Relaxed structures: I4mm Pb2ZrTiO6(100) [perovskite (110)] on Pna21 BiInO3(100)

1 cell of Pb2ZrTiO6(100) on 1 of BiInO3(100), with [010] along [010]; the film is strained by +0.4% and −1.1% in the plane and +0.5% along its normal. The learned potential PET-MAD placed the film on the substrate, for up to three pairs of terminations. DFT then relaxed up to 6 Å on each side of the interface, with the rest of the substrate held and the rest of the film rigid, and the same atoms of each slab alone.

The interface (14 Bi, 14 In, 84 O, 14 Pb, 7 Ti and 7 Zr atoms), relaxed in r2SCAN+rVV10:
140
Lattice="5.6183 0 0 0 8.3225 0 0 0 53.76" pbc="T T F"
O 3.833 5.842 6.845
O 3.938 1.858 6.916
Bi 3.04 0.002 7.377
O 0.732 3.949 7.543
In 0.024 2.031 8.038
Bi 2.853 4.308 8.035
In 5.562 5.933 7.967
O 4.978 8.033 8.23
O 1.873 6.187 8.809
O 1.795 1.15 8.931
O 4.517 5.354 9.73
O 4.769 1.953 9.992
O 2.126 3.852 10.531
Bi 5.581 8.252 10.541
In 2.781 1.85 10.806
In 2.779 5.98 10.847
O 3.441 8.021 11.125
Bi 5.614 4.11 11.256
O 0.9 6.107 11.85
O 1.094 1.204 12.084
O 3.903 5.366 12.612
O 3.706 1.941 12.861
Bi 2.816 8.309 13.491
O 0.643 3.872 13.563
In 0.002 1.855 13.842
In 5.616 6.017 13.841
O 4.975 8.034 14.119
Bi 2.802 4.148 14.192
O 1.912 6.102 14.822
O 1.715 1.204 15.07
O 4.524 5.366 15.598
O 4.721 1.941 15.847
O 2.166 3.872 16.549
Bi 5.611 8.309 16.477
In 2.807 1.855 16.828
In 2.811 6.017 16.826
O 3.452 8.034 17.105
Bi 0.007 4.148 17.178
O 0.897 6.102 17.808
O 1.094 1.204 18.056
O 3.903 5.366 18.584
O 3.706 1.941 18.832
O 0.643 3.872 19.535
Bi 2.816 8.309 19.462
In 0.002 1.855 19.814
In 5.616 6.017 19.812
O 4.975 8.034 20.091
Bi 2.802 4.148 20.163
O 1.912 6.102 20.794
O 1.715 1.204 21.042
O 4.524 5.366 21.57
O 4.715 1.914 21.808
O 2.179 3.872 22.51
Bi 0.001 8.314 22.469
In 2.815 1.851 22.777
In 2.825 6.023 22.797
Bi 0.035 4.136 23.128
O 3.463 8.032 23.185
O 0.903 6.094 23.75
O 1.135 1.215 23.996
O 3.882 5.346 24.543
O 3.751 1.964 24.757
O 0.649 3.88 25.43
Bi 2.951 0.094 25.509
In 0.012 6.043 25.72
In 0.081 1.863 25.75
O 5.096 8.081 25.948
Bi 2.852 4.085 26.086
O 1.757 5.894 26.928
O 1.834 1.561 27.024
O 4.42 5.472 27.362
O 4.572 1.971 27.582
Pb 5.59 0.07 28.528
Ti 2.906 1.879 28.633
O 3.139 8.058 28.551
O 2.731 3.726 28.669
Zr 2.899 6.115 28.662
Pb 0.031 4.036 28.83
O 1.458 1.572 29.924
O 1.429 5.876 30.089
O 4.154 1.649 30.161
O 4.293 5.745 30.182
Zr 0.116 1.881 31.488
O 0.13 3.844 31.463
Pb 2.914 4.205 31.525
Ti 0.098 6.08 31.494
O 0.008 7.892 31.539
Pb 2.971 0.038 31.553
O 4.369 5.735 32.911
O 1.471 5.774 32.869
O 1.547 1.599 32.978
O 4.276 1.602 32.977
Pb 0.105 0.066 34.358
Ti 2.912 1.919 34.358
O 2.909 3.719 34.363
Pb 0.106 4.219 34.358
Zr 2.912 6.08 34.358
O 2.912 8.01 34.36
O 1.546 1.6 35.741
O 4.274 1.6 35.744
O 1.467 5.764 35.832
O 4.356 5.76 35.833
Pb 2.915 0.058 37.212
Zr 0.103 1.919 37.213
O 0.102 3.849 37.215
Pb 2.915 4.227 37.213
Ti 0.103 6.081 37.213
O 0.1 7.88 37.217
O 1.465 5.762 38.598
O 4.355 5.761 38.596
O 1.547 1.599 38.687
O 4.276 1.602 38.687
Pb 0.105 0.066 40.068
Ti 2.912 1.919 40.068
O 2.909 3.719 40.072
Pb 0.106 4.219 40.067
Zr 2.912 6.08 40.068
O 2.912 8.01 40.07
O 1.546 1.6 41.451
O 4.274 1.6 41.453
O 1.467 5.764 41.542
O 4.356 5.76 41.542
Pb 3.016 8.253 42.772
Pb 2.792 4.157 42.855
O 5.529 7.902 42.896
Zr 0.133 1.841 43.006
Ti 0.037 6.078 42.981
O 0.31 3.804 43.058
O 1.675 6.055 44.019
O 3.972 1.813 44.09
O 4.534 5.722 44.458
O 1.16 1.498 44.809
Ti 2.953 1.958 45.576
O 2.589 3.825 45.582
Zr 2.678 6.082 45.668
O 3.2 8.018 45.743
Pb 0.139 4.091 45.849
Pb 5.419 0.102 46.354
O 1.093 5.94 46.786
O 4.109 1.908 46.917

The strained slab of I4mm Pb2ZrTiO6(100) [perovskite (110)] alone (42 O, 14 Pb, 7 Ti and 7 Zr atoms), relaxed in r2SCAN+rVV10:
70
Lattice="5.6183 0 0 0 8.3225 0 0 0 33.6" pbc="T T F"
O 1.83 1.909 7.103
O 4.732 5.982 7.354
Pb 0.438 0.142 7.605
Pb 0.078 4.095 8.221
Zr 3.132 6.077 8.441
O 2.573 8.008 8.371
Ti 2.915 1.957 8.486
O 3.261 3.832 8.525
O 4.726 1.47 9.181
O 1.244 5.693 9.573
O 1.88 1.846 9.967
O 4.078 6.069 10.134
Zr 0.077 1.823 11.034
O 5.502 3.791 10.952
Ti 0.153 6.069 11.079
O 0.301 7.898 11.137
Pb 2.999 4.109 11.197
Pb 2.796 8.228 11.269
O 1.548 5.755 12.412
O 1.548 1.596 12.581
O 4.276 1.599 12.58
O 4.494 5.76 12.64
Pb 0.106 0.062 13.961
Ti 2.913 1.916 13.961
O 2.91 3.715 13.965
Pb 0.106 4.215 13.96
Zr 2.913 6.076 13.961
O 2.912 8.006 13.963
O 1.547 1.596 15.344
O 4.275 1.597 15.346
O 1.467 5.76 15.435
O 4.357 5.757 15.435
Pb 2.916 0.054 16.815
Zr 0.104 1.915 16.816
O 0.103 3.845 16.818
Pb 2.915 4.223 16.816
Ti 0.103 6.077 16.816
O 0.101 7.876 16.82
O 1.466 5.758 18.201
O 4.356 5.757 18.199
O 1.548 1.596 18.29
O 4.276 1.599 18.29
Pb 0.106 0.062 19.67
Ti 2.913 1.916 19.671
O 2.91 3.715 19.675
Pb 0.106 4.215 19.67
Zr 2.913 6.076 19.67
O 2.912 8.006 19.672
O 1.547 1.596 21.053
O 4.275 1.597 21.056
O 1.467 5.76 21.144
O 4.357 5.757 21.145
Pb 3.017 8.249 22.375
Pb 2.792 4.153 22.457
O 5.529 7.898 22.498
Zr 0.134 1.837 22.609
Ti 0.037 6.074 22.583
O 0.311 3.8 22.661
O 1.676 6.051 23.621
O 3.972 1.81 23.693
O 4.535 5.718 24.061
O 1.161 1.494 24.412
Ti 2.954 1.954 25.179
O 2.589 3.821 25.184
Zr 2.679 6.079 25.271
O 3.2 8.014 25.345
Pb 0.139 4.088 25.452
Pb 5.42 0.099 25.957
O 1.094 5.936 26.389
O 4.109 1.904 26.519
